Relaxed point defects in KAcTe2 (R-3m)

Each is one defect in a periodic cell, named by the atoms that it adds and removes. Nearby atoms may have rearranged, and its site needn't be the most stable one. Unless it was free, the lattice is the bulk crystal's, which may come from another functional.

One Te vacancy (Ac16K16Te31), relaxed in r2SCAN+rVV10:
63
Lattice="9.6386 -5.5649 -8.1005 0 11.1298 -8.1005 19.2773 11.1298 -8.1005" pbc="T T T"
Te 24.131 13.932 -22.073
Ac 24.104 11.143 -20.252
Ac 21.702 15.303 -20.252
Ac 19.277 11.13 -20.238
Te 21.692 12.524 -18.402
Te 26.525 12.554 -18.412
Te 24.135 16.694 -18.412
K 16.867 9.738 -16.202
K 21.688 9.738 -16.202
K 19.277 13.913 -16.202
Te 9.639 2.766 -14.023
Te 14.423 2.803 -13.973
Te 19.277 2.778 -13.993
Te 7.214 6.965 -14.023
Te 12.063 6.965 -14.023
Te 16.869 6.952 -13.999
Te 21.685 6.952 -13.999
Te 9.639 11.09 -13.973
Te 14.456 11.133 -13.999
Te 19.277 11.13 -13.995
Te 12.045 15.306 -13.993
Te 16.864 15.304 -13.999
Ac 14.45 0.013 -12.151
Ac 7.299 4.214 -12.151
Ac 11.978 4.214 -12.151
Ac 16.852 4.174 -12.151
Ac 9.639 8.266 -12.151
Ac 14.46 8.349 -12.162
Ac 24.094 8.349 -12.162
Ac 7.237 12.508 -12.151
Ac 12.041 12.508 -12.151
Ac 19.277 16.692 -12.162
Ac 19.277 8.342 -12.15
Ac 16.863 12.524 -12.15
Te 12.03 1.424 -10.312
Te 16.862 1.394 -10.302
Te 14.42 5.565 -10.312
Te 19.277 5.559 -10.311
Te 7.248 9.706 -10.312
Te 12.029 9.706 -10.312
Te 16.864 9.737 -10.31
Te 21.69 9.737 -10.31
Te 9.639 13.906 -10.302
Te 14.453 13.915 -10.311
Te 19.277 13.916 -10.31
K 7.229 -1.38 -8.11
K 12.048 -1.38 -8.11
K 4.826 2.786 -8.101
K 9.639 2.783 -8.089
K 14.452 2.786 -8.101
K 2.42 6.951 -8.11
K 7.23 6.956 -8.089
K 12.048 6.956 -8.089
K 16.857 6.951 -8.11
K 4.829 11.124 -8.11
K 9.639 11.122 -8.101
K 14.448 11.124 -8.11
K 19.277 11.13 -8.113
Te 4.822 0.003 -5.899
Te 2.414 4.174 -5.899
Te 7.233 4.176 -5.893
Ac 2.414 1.394 -4.049
Te 4.824 2.785 -2.21
